Relaxed structures from a DFT study of the 30° Shockley partial in ZnSe (F-43m)

They can include metastable forms and reference structures, such as a clean host or a free molecule. Learned potentials proposed many of the starting structures, and made any amorphous part.

A clean dipole's atoms and cell (144 Se and 144 Zn atoms), relaxed in r2SCAN:
288
Lattice="21.4935 -19.6491 0.9503 20.2659 19.6491 -1.1305 0 0 8.0139" pbc="T T T"
Se 11.009 9.374 -0.537
Zn 27.241 10.264 -0.522
Se 27.239 12.69 -0.485
Se 15.691 6.111 -0.378
Zn 24.957 6.978 -0.412
Se 17.989 9.384 -0.378
Se 24.94 9.415 -0.43
Zn 13.331 10.176 -0.438
Zn 20.302 10.209 -0.376
Se 13.356 12.654 -0.435
Se 20.315 12.662 -0.355
Zn 15.687 13.458 -0.364
Zn 22.632 13.5 -0.387
Zn 22.724 3.688 -0.267
Se 22.666 6.133 -0.349
Zn 18.002 6.925 -0.345
Se 22.666 15.947 -0.318
Zn 18.076 16.757 -0.271
Se 25.25 -0.425 -0.068
Zn 20.612 0.407 -0.083
Zn 27.492 0.465 -0.092
Zn 13.694 0.389 -0.032
Se 16.166 -3.693 0.147
Se 23.121 -3.684 0.095
Zn 18.451 -2.866 0.085
Zn 25.428 -2.884 0.123
Se 27.866 -6.952 0.25
Se 30.205 -3.631 0.232
Se 13.921 -6.968 0.329
Zn 30.188 -6.137 0.325
Zn 11.547 -2.865 0.288
Zn 9.293 -6.145 0.541
Se 9.274 -3.731 0.614
Zn 32.556 -2.919 0.573
Se 37.231 -3.724 0.659
Zn 4.726 -2.851 0.747
Se 39.687 -0.43 0.805
Se 4.806 -0.402 0.854
Se 32.768 -0.421 0.853
Zn 37.412 0.413 0.855
Zn 2.541 0.427 0.951
Zn 9.393 0.278 1.05
Se 37.581 2.861 1.058
Zn 5.124 3.674 1.192
Zn 33.083 3.795 1.201
Se 33.068 6.209 1.27
Zn 30.743 0.669 1.402
Se 9.819 2.76 1.366
Zn 7.52 6.892 1.399
Se 30.755 3.034 1.451
Se 12.166 6.043 1.536
Zn 28.413 7.034 1.458
Se 28.41 9.455 1.469
Zn 26.087 13.513 1.533
Zn 12.173 3.533 1.59
Se 26.133 6.16 1.588
Zn 14.48 6.88 1.612
Se 14.494 9.359 1.572
Se 21.468 9.395 1.626
Zn 16.813 10.18 1.623
Zn 23.774 10.231 1.581
Se 16.839 12.646 1.639
Se 23.775 12.671 1.608
Se 16.957 2.849 1.725
Se 23.901 2.857 1.745
Zn 19.251 3.668 1.746
Zn 26.161 3.727 1.662
Se 19.188 6.122 1.664
Zn 21.489 6.947 1.653
Zn 19.163 13.474 1.654
Se 19.21 15.932 1.724
Zn 21.54 16.776 1.699
Se 21.79 -0.42 1.936
Se 28.711 -0.41 1.937
Zn 17.148 0.399 1.916
Zn 24.066 0.414 1.918
Se 14.882 -0.427 1.973
Se 24.252 -16.767 2.106
Zn 19.642 -15.947 2.133
Se 19.632 -3.684 2.098
Se 26.641 -3.678 2.147
Zn 14.975 -2.87 2.139
Zn 21.93 -2.872 2.085
Se 19.703 -13.495 2.207
Se 26.661 -13.505 2.224
Zn 22.029 -12.674 2.189
Se 22.044 -10.216 2.211
Zn 17.417 -9.39 2.248
Zn 24.366 -9.411 2.227
Se 17.387 -6.949 2.229
Se 24.357 -6.946 2.192
Zn 26.677 -6.154 2.237
Zn 19.691 -6.132 2.18
Zn 28.963 -2.899 2.192
Zn 15.125 -12.642 2.291
Se 29.02 -10.265 2.317
Se 15.106 -10.212 2.327
Se 31.354 -6.958 2.348
Zn 12.752 -6.135 2.334
Se 12.706 -3.717 2.285
Zn 31.339 -9.451 2.401
Zn 10.461 -9.385 2.48
Se 10.448 -6.965 2.528
Zn 33.69 -6.187 2.513
Se 33.734 -3.703 2.579
Zn 8.135 -2.824 2.627
Se 5.829 -3.709 2.734
Zn 36.088 -2.907 2.666
Se 36.233 -0.438 2.844
Zn 40.858 0.417 2.818
Se 1.377 -0.414 2.946
Zn 6.016 0.367 2.865
Zn 33.991 0.461 2.879
Se 8.226 -0.465 2.978
Zn 36.478 3.715 3.074
Se 6.264 2.84 3.196
Se 34.151 2.887 3.183
Zn 31.912 7.027 3.291
Zn 8.665 3.501 3.383
Se 8.673 6.031 3.406
Se 29.592 6.235 3.448
Zn 29.555 3.829 3.471
Zn 10.989 6.87 3.516
Se 11.005 9.364 3.467
Zn 27.241 10.263 3.485
Se 27.239 12.689 3.522
Se 13.435 2.798 3.633
Se 15.689 6.104 3.625
Zn 24.957 6.978 3.596
Se 17.988 9.381 3.628
Se 24.94 9.415 3.577
Zn 13.327 10.172 3.566
Zn 20.302 10.208 3.631
Se 13.355 12.651 3.57
Zn 15.685 13.457 3.642
Zn 22.632 13.499 3.621
Se 27.336 2.889 3.671
Zn 15.727 3.637 3.702
Zn 22.724 3.687 3.74
Se 22.666 6.133 3.658
Zn 17.999 6.921 3.66
Se 20.315 12.661 3.653
Se 22.666 15.946 3.691
Zn 18.075 16.757 3.735
Se 20.441 2.854 3.763
Se 11.444 -0.511 3.857
Se 18.328 -0.418 3.938
Se 25.251 -0.426 3.939
Zn 20.608 0.406 3.924
Zn 27.493 0.465 3.915
Zn 13.652 0.324 3.979
Se 20.769 -16.778 4.127
Zn 23.108 -15.951 4.112
Se 23.123 -3.684 4.102
Zn 18.446 -2.865 4.091
Zn 25.43 -2.885 4.13
Se 23.173 -13.491 4.189
Zn 18.568 -12.666 4.219
Zn 25.508 -12.687 4.221
Se 18.569 -10.218 4.246
Se 25.53 -10.218 4.236
Zn 20.885 -9.402 4.215
Se 20.864 -6.948 4.186
Zn 16.214 -6.126 4.233
Zn 23.176 -6.144 4.188
Se 16.157 -3.687 4.151
Se 30.205 -3.63 4.24
Se 16.248 -13.493 4.283
Zn 13.944 -9.389 4.339
Zn 27.861 -9.428 4.302
Se 13.917 -6.962 4.332
Se 27.865 -6.945 4.255
Zn 30.188 -6.135 4.332
Zn 11.564 -2.844 4.326
Se 11.629 -10.2 4.466
Zn 9.289 -6.131 4.551
Se 9.273 -3.723 4.611
Zn 32.556 -2.918 4.58
Se 37.23 -3.725 4.666
Zn 4.726 -2.853 4.758
Se 39.687 -0.43 4.81
Se 4.805 -0.404 4.877
Se 32.768 -0.42 4.861
Zn 37.412 0.413 4.861
Zn 2.541 0.426 4.963
Se 37.582 2.861 5.065
Zn 5.112 3.678 5.185
Zn 33.083 3.796 5.208
Se 33.067 6.21 5.277
Zn 30.743 0.669 5.41
Se 9.899 2.767 5.438
Zn 7.514 6.906 5.375
Se 30.754 3.034 5.458
Se 12.185 6.087 5.541
Zn 28.413 7.033 5.465
Se 28.409 9.454 5.476
Zn 26.094 13.518 5.538
Zn 12.206 3.603 5.588
Se 26.133 6.159 5.595
Zn 14.5 6.899 5.617
Se 14.5 9.373 5.579
Se 21.469 9.397 5.633
Zn 16.819 10.187 5.629
Zn 23.776 10.235 5.587
Se 16.841 12.651 5.646
Se 23.78 12.676 5.615
Se 16.952 2.85 5.729
Zn 26.161 3.726 5.669
Se 19.186 6.122 5.671
Zn 21.488 6.948 5.659
Zn 19.164 13.476 5.661
Se 19.209 15.933 5.731
Zn 21.537 16.777 5.706
Zn 10.273 0.278 5.765
Se 23.901 2.857 5.752
Zn 19.247 3.669 5.752
Se 21.789 -0.421 5.941
Se 28.711 -0.41 5.945
Zn 17.149 0.401 5.929
Zn 24.066 0.413 5.924
Se 14.884 -0.43 5.99
Se 24.246 -16.768 6.113
Zn 19.643 -15.947 6.14
Se 19.631 -3.684 6.102
Zn 21.929 -2.872 6.091
Se 19.704 -13.495 6.215
Se 26.657 -13.502 6.225
Zn 22.03 -12.675 6.197
Se 22.044 -10.217 6.218
Zn 24.367 -9.412 6.236
Se 17.386 -6.949 6.233
Se 24.357 -6.947 6.2
Zn 26.677 -6.156 6.247
Zn 19.69 -6.132 6.186
Se 26.642 -3.678 6.156
Zn 14.984 -2.869 6.157
Zn 28.962 -2.899 6.2
Zn 15.125 -12.641 6.297
Se 29.018 -10.257 6.315
Se 15.105 -10.21 6.332
Zn 17.416 -9.39 6.254
Zn 12.754 -6.149 6.349
Se 12.718 -3.731 6.303
Zn 31.341 -9.453 6.406
Se 31.355 -6.959 6.355
Zn 10.461 -9.389 6.486
Se 10.448 -6.969 6.531
Zn 33.69 -6.187 6.52
Se 33.734 -3.704 6.585
Zn 8.166 -2.856 6.646
Se 5.844 -3.698 6.742
Zn 36.089 -2.907 6.673
Zn 40.853 0.417 6.825
Se 8.215 -0.438 6.906
Se 36.234 -0.439 6.851
Zn 5.983 0.442 6.873
Zn 33.992 0.461 6.886
Se 1.37 -0.414 6.953
Zn 36.478 3.716 7.08
Se 6.276 2.884 7.193
Se 34.151 2.887 7.19
Zn 31.912 7.027 7.299
Zn 8.674 3.619 7.37
Se 8.667 6.101 7.4
Zn 29.555 3.828 7.478
Se 29.592 6.235 7.455
Zn 11.001 6.882 7.531
Se 13.446 2.829 7.639
Se 27.336 2.889 7.678
Zn 15.748 3.648 7.716
Se 20.44 2.854 7.769
Se 11.453 -0.465 7.936
Se 18.334 -0.419 7.945
Se 20.769 -16.778 8.135
Zn 23.108 -15.95 8.122
Se 23.175 -13.49 8.197
Zn 18.567 -12.665 8.226
Zn 25.513 -12.691 8.23
Se 25.531 -10.221 8.244
Zn 20.884 -9.401 8.221
Se 20.863 -6.948 8.193
Zn 16.217 -6.131 8.24
Zn 23.175 -6.143 8.194
Se 16.247 -13.492 8.289
Se 18.568 -10.218 8.253
Zn 13.945 -9.395 8.348
Zn 27.864 -9.439 8.313
Se 11.628 -10.201 8.474

A clean dipole's atoms and cell (142 Se and 142 Zn atoms), relaxed in r2SCAN:
284
Lattice="21.2896 -19.5788 0.9919 20.2484 19.5788 -1.2324 0 0 8.0139" pbc="T T T"
Zn 27.173 10.138 -0.589
Se 27.19 12.614 -0.553
Se 24.86 9.349 -0.491
Zn 13.304 10.201 -0.524
Se 13.335 12.659 -0.546
Zn 22.567 13.424 -0.465
Zn 15.652 13.488 -0.455
Se 22.572 6.09 -0.39
Zn 17.907 6.879 -0.399
Zn 24.894 6.887 -0.448
Se 17.913 9.337 -0.447
Zn 20.231 10.157 -0.443
Se 20.259 12.612 -0.436
Se 22.649 15.878 -0.404
Zn 18.036 16.735 -0.37
Se 20.32 2.841 -0.274
Zn 22.662 3.633 -0.282
Zn 29.296 3.786 -0.174
Se 25.104 -0.41 -0.052
Zn 20.465 0.397 -0.109
Zn 27.517 0.265 -0.005
Se 22.948 -3.661 0.078
Zn 18.32 -2.864 0.088
Zn 25.28 -2.84 0.095
Zn 12.882 0.118 0.072
Se 16.004 -3.65 0.183
Se 30.017 -3.575 0.202
Zn 16.098 -6.098 0.268
Zn 29.994 -6.009 0.292
Se 13.785 -6.893 0.428
Zn 32.311 -2.629 0.497
Zn 11.425 -2.238 0.461
Zn 9.227 -6.098 0.581
Se 36.989 -3.639 0.592
Se 9.322 -3.62 0.656
Se 39.479 -0.396 0.735
Zn 10.147 0.148 0.714
Zn 4.703 -2.89 0.779
Se 32.434 -0.269 0.773
Zn 37.129 0.422 0.784
Se 4.936 -0.439 0.903
Zn 2.615 0.41 0.952
Se 37.467 2.871 0.963
Zn 5.125 3.668 1.116
Zn 32.824 3.825 1.096
Se 9.86 2.65 1.173
Se 32.911 6.253 1.213
Se 30.73 2.689 1.262
Zn 7.509 6.92 1.262
Zn 12.104 3.621 1.446
Zn 28.354 6.853 1.44
Se 28.313 9.323 1.41
Zn 26.022 13.414 1.45
Se 12.139 6.056 1.456
Zn 14.455 6.907 1.541
Se 14.455 9.36 1.493
Zn 16.773 10.185 1.549
Zn 23.701 10.156 1.512
Se 16.8 12.639 1.548
Se 23.718 12.612 1.528
Se 19.083 6.092 1.613
Se 26.036 6.072 1.552
Zn 21.41 6.895 1.604
Se 21.388 9.35 1.559
Zn 19.119 13.447 1.571
Se 19.195 15.898 1.624
Zn 21.512 16.713 1.611
Se 16.814 2.829 1.68
Se 23.783 2.825 1.747
Zn 19.152 3.645 1.71
Zn 26.115 3.597 1.711
Se 14.624 -0.453 1.865
Se 21.594 -0.409 1.923
Zn 16.972 0.395 1.855
Zn 23.945 0.368 1.93
Se 28.732 -0.299 2.01
Se 24.1 -16.725 2.104
Zn 19.508 -15.893 2.143
Se 19.47 -3.655 2.101
Se 26.464 -3.65 2.114
Zn 21.795 -2.849 2.07
Zn 28.757 -2.666 2.105
Se 26.48 -13.468 2.192
Se 19.559 -13.439 2.228
Zn 21.864 -12.628 2.189
Se 21.886 -10.179 2.214
Zn 24.2 -9.361 2.206
Se 24.187 -6.918 2.173
Zn 19.554 -6.102 2.194
Zn 26.508 -6.081 2.197
Zn 14.893 -2.87 2.221
Zn 14.97 -12.572 2.335
Se 28.827 -10.211 2.264
Zn 17.269 -9.348 2.282
Se 17.236 -6.898 2.272
Se 31.147 -6.908 2.315
Se 12.546 -3.555 2.35
Se 14.953 -10.114 2.393
Zn 31.134 -9.362 2.366
Zn 12.609 -6.066 2.401
Zn 33.469 -6.1 2.445
Zn 10.346 -9.4 2.515
Se 33.532 -3.639 2.457
Se 10.338 -6.937 2.567
Zn 8.125 -2.874 2.647
Zn 35.859 -2.779 2.62
Se 8.556 -0.443 2.72
Zn 40.67 0.413 2.744
Zn 33.575 0.587 2.747
Se 5.843 -3.706 2.764
Se 35.933 -0.341 2.799
Se 1.458 -0.415 2.947
Zn 6.162 0.387 2.862
Se 34.079 2.996 3.011
Zn 36.358 3.743 2.961
Se 6.313 2.826 3.109
Zn 8.652 3.602 3.133
Zn 31.725 6.962 3.234
Zn 29.681 3.375 3.287
Se 8.671 6.05 3.262
Se 29.514 5.959 3.4
Zn 10.977 6.892 3.445
Se 10.997 9.349 3.394
Zn 27.143 10.122 3.413
Zn 24.866 6.879 3.54
Se 24.836 9.336 3.511
Zn 13.305 10.196 3.494
Se 27.129 12.578 3.451
Se 13.332 12.653 3.479
Zn 22.582 13.434 3.542
Se 13.31 2.795 3.556
Se 15.611 6.096 3.568
Se 22.55 6.081 3.613
Zn 17.94 6.91 3.612
Se 17.925 9.362 3.56
Zn 20.245 10.17 3.565
Se 20.27 12.624 3.571
Zn 15.651 13.469 3.554
Se 22.661 15.889 3.603
Zn 18.052 16.733 3.639
Se 20.291 2.832 3.735
Se 27.314 2.794 3.684
Zn 22.623 3.624 3.731
Zn 15.652 3.662 3.657
Se 18.069 -0.407 3.922
Se 25.1 -0.413 3.947
Zn 20.423 0.388 3.911
Zn 13.998 0.527 3.933
Zn 27.491 0.27 3.982
Se 20.64 -16.717 4.146
Zn 22.944 -15.899 4.116
Se 22.955 -3.661 4.083
Zn 18.33 -2.843 4.097
Zn 25.291 -2.841 4.105
Se 23.014 -13.452 4.189
Zn 18.422 -12.605 4.242
Zn 25.324 -12.634 4.196
Se 25.353 -10.19 4.215
Zn 20.736 -9.359 4.221
Se 20.71 -6.913 4.194
Se 27.659 -6.928 4.222
Zn 23.03 -6.1 4.172
Se 16.021 -3.668 4.206
Se 29.907 -3.612 4.209
Se 16.119 -13.385 4.318
Se 18.423 -10.155 4.277
Zn 27.671 -9.373 4.263
Zn 16.076 -6.122 4.282
Zn 29.957 -6.064 4.297
Zn 13.78 -9.316 4.402
Se 13.739 -6.835 4.432
Se 11.491 -10.159 4.514
Zn 11.51 -3.408 4.472
Zn 32.248 -3.287 4.452
Zn 9.161 -6.204 4.584
Se 37.017 -3.658 4.603
Se 9.17 -3.743 4.66
Se 39.502 -0.397 4.741
Zn 4.717 -2.867 4.784
Se 32.172 0.315 4.84
Zn 37.179 0.449 4.776
Zn 9.07 0.515 4.842
Se 4.994 -0.419 4.888
Zn 2.651 0.404 4.948
Se 37.438 2.897 4.979
Zn 5.14 3.665 5.121
Zn 32.988 3.727 5.066
Se 30.959 2.388 5.216
Se 9.806 2.776 5.18
Se 32.903 6.17 5.204
Zn 7.52 6.898 5.276
Zn 28.318 6.864 5.334
Se 28.305 9.333 5.399
Se 12.127 6.018 5.472
Se 26.016 6.09 5.542
Se 14.456 9.344 5.505
Zn 23.701 10.146 5.526
Se 23.714 12.604 5.541
Zn 26.018 13.4 5.479
Zn 12.174 3.559 5.572
Zn 26.123 3.632 5.631
Se 19.083 6.085 5.625
Zn 14.439 6.89 5.566
Zn 21.412 6.891 5.619
Se 21.387 9.346 5.57
Zn 16.771 10.18 5.561
Se 16.802 12.635 5.561
Zn 19.119 13.447 5.577
Se 19.199 15.898 5.638
Zn 21.514 16.717 5.617
Se 16.799 2.821 5.688
Se 23.795 2.828 5.729
Zn 19.143 3.636 5.73
Se 21.611 -0.411 5.916
Zn 16.899 0.383 5.936
Zn 23.96 0.373 5.935
Se 28.692 -0.315 6.01
Se 24.114 -16.728 6.107
Se 19.472 -3.66 6.104
Se 26.465 -3.65 6.128
Zn 21.797 -2.851 6.075
Se 14.5 -0.418 6.062
Zn 19.488 -15.888 6.155
Se 26.486 -13.47 6.196
Se 19.559 -13.435 6.237
Zn 21.864 -12.626 6.199
Se 21.885 -10.177 6.224
Zn 24.199 -9.36 6.217
Se 24.186 -6.917 6.184
Zn 19.552 -6.107 6.192
Zn 26.505 -6.078 6.219
Zn 14.865 -2.85 6.171
Zn 28.771 -2.675 6.219
Zn 14.954 -12.598 6.334
Se 28.833 -10.224 6.272
Zn 17.263 -9.363 6.289
Se 17.235 -6.911 6.276
Se 31.148 -6.901 6.319
Se 14.944 -10.134 6.382
Zn 31.135 -9.356 6.37
Zn 10.336 -9.387 6.525
Zn 12.612 -6.076 6.494
Zn 33.458 -6.056 6.462
Se 33.496 -3.571 6.496
Se 10.335 -6.929 6.579
Se 12.561 -3.568 6.576
Zn 35.859 -2.773 6.586
Zn 8.109 -2.9 6.718
Se 35.962 -0.336 6.747
Se 5.83 -3.72 6.774
Zn 40.673 0.412 6.757
Se 8.436 -0.466 6.902
Se 1.467 -0.411 6.945
Zn 6.096 0.402 6.947
Zn 33.631 0.58 6.892
Zn 36.328 3.739 7.008
Se 6.301 2.836 7.129
Se 34.046 3.001 7.132
Zn 8.65 3.584 7.225
Zn 31.775 6.959 7.226
Se 8.672 6.042 7.293
Se 29.474 6.132 7.358
Zn 10.974 6.903 7.446
Se 10.995 9.357 7.397
Se 13.259 2.613 7.589
Se 15.583 6.024 7.575
Se 27.156 2.781 7.674
Zn 15.587 3.555 7.674
Se 18.131 -0.42 7.902
Se 20.646 -16.718 8.143
Zn 22.951 -15.899 8.114
Se 23.019 -13.451 8.194
Zn 18.416 -12.608 8.25
Zn 25.329 -12.632 8.201
Se 25.362 -10.185 8.221
Zn 20.732 -9.357 8.229
Se 20.701 -6.911 8.202
Se 27.689 -6.909 8.226
Zn 23.022 -6.101 8.18
Se 16.11 -13.383 8.329
Se 18.419 -10.158 8.286
Zn 27.679 -9.356 8.263
Zn 13.797 -9.358 8.406
Se 11.496 -10.163 8.506
